Relaxed crystal structures

TlSbO3 (P63mc), relaxed in r2SCAN+rVV10:
{"group": "P6_3mc", "cell": {"a": 6.212, "c": 5.425}, "sites": [["Tl", "2b", "1/3", "2/3", 0.813], ["Sb", "2a", 0, 0, -0.1095], ["O", "6c", 0.1391, 0.2782, 0.139]]}

TlSbO3 (I213), relaxed in r2SCAN+rVV10:
{"group": "I2_13", "cell": {"a": 8.554}, "sites": [["Tl", "8a", 0.3381, 0.3381, 0.3381], ["Sb", "8a", 0.1167, 0.1167, 0.1167], ["O", "24c", 0.1133, 0.3533, 0.118]]}

TlSbO3 (P-3), relaxed in r2SCAN+rVV10:
{"group": "P-3", "cell": {"a": 5.3, "c": 7.719}, "sites": [["Tl", "2d", "1/3", "2/3", 0.3999], ["Sb", "2d", "1/3", "2/3", -0.018], ["O", "6g", 0.3804, -0.0141, 0.1472]]}

TlSbO3 (Pbcm), relaxed in r2SCAN+rVV10:
{"group": "Pbcm", "cell": {"a": 6.352, "b": 10.091, "c": 5.242}, "sites": [["Tl", "4d", 0.9991, 0.3828, 0.25], ["Sb", "4d", 0.4748, 0.1363, 0.25], ["O", "4d", 0.1842, 0.1545, 0.25], ["O", "4d", 0.6192, -0.0238, 0.25], ["O", "4c", 0.6063, 0.25, 0]]}

TlSbO3 (I4132), relaxed in r2SCAN+rVV10:
{"group": "I4_132", "cell": {"a": 8.468}, "sites": [["Tl", "8b", 0.875, 0.875, 0.875], ["Sb", "8a", 0.125, 0.125, 0.125], ["O", "24g", 0.125, 0.1108, 0.3608]]}
